Relaxed structures: Fm-3m Ir2P(111) on Fm-3m ThO2(111)

1 cell of Ir2P(111) on 1 of ThO2(111), with [01-1] along [10-1]; the film is strained by +1.1% and +1.1% in the plane and −1.3% along its normal. The learned potential PET-MAD placed the film on the substrate, for up to three pairs of terminations. DFT then relaxed up to 6 Å on each side of the interface, with the rest of the substrate held and the rest of the film rigid, and the same atoms of each slab alone.

The interface (8 Ir, 12 O, 4 P and 6 Th atoms), relaxed in r2SCAN+rVV10:
30
Lattice="3.9524 0 0 -1.9762 3.4229 0 0 0 44.8" pbc="T T F"
O 3.948 0.001 7.265
Th 1.973 1.14 8
O -0.001 2.284 8.841
O 1.976 1.141 10.351
Th -0.002 2.282 11.169
O 0 0 11.986
O 0 2.282 13.6
Th 0 0 14.406
O 1.976 1.141 15.213
O 0 0 16.827
Th 1.976 1.141 17.634
O 0 2.282 18.44
O 1.977 1.141 20.053
Th 0.001 2.283 20.859
O 0.002 0.001 21.68
O 0.003 2.282 23.24
Th 0.002 0 24.064
O 1.967 1.135 24.756
Ir 2.643 1.5 26.739
P 0.62 2.618 27.469
Ir 0.611 0.329 28.288
Ir 0.617 2.612 29.845
P 0.627 0.336 30.65
Ir 2.601 1.477 31.422
Ir 0.625 0.341 33.014
P 2.6 1.483 33.786
Ir 0.627 2.623 34.59
Ir 2.605 1.484 36.118
P 0.63 2.625 37.002
Ir 0.63 0.342 37.633

The strained slab of Fm-3m Ir2P(111) alone (8 Ir and 4 P atoms), relaxed in r2SCAN+rVV10:
12
Lattice="3.9524 0 0 -1.9762 3.4229 0 0 0 24" pbc="T T F"
Ir 2.621 1.486 6.581
P 0.644 2.627 7.256
Ir 0.644 0.345 8.07
Ir 0.64 2.63 9.615
P 0.641 0.347 10.428
Ir 2.614 1.49 11.194
Ir 0.644 0.345 12.792
P 2.619 1.487 13.564
Ir 0.646 2.627 14.368
Ir 2.624 1.488 15.895
P 0.649 2.629 16.78
Ir 0.65 0.346 17.41
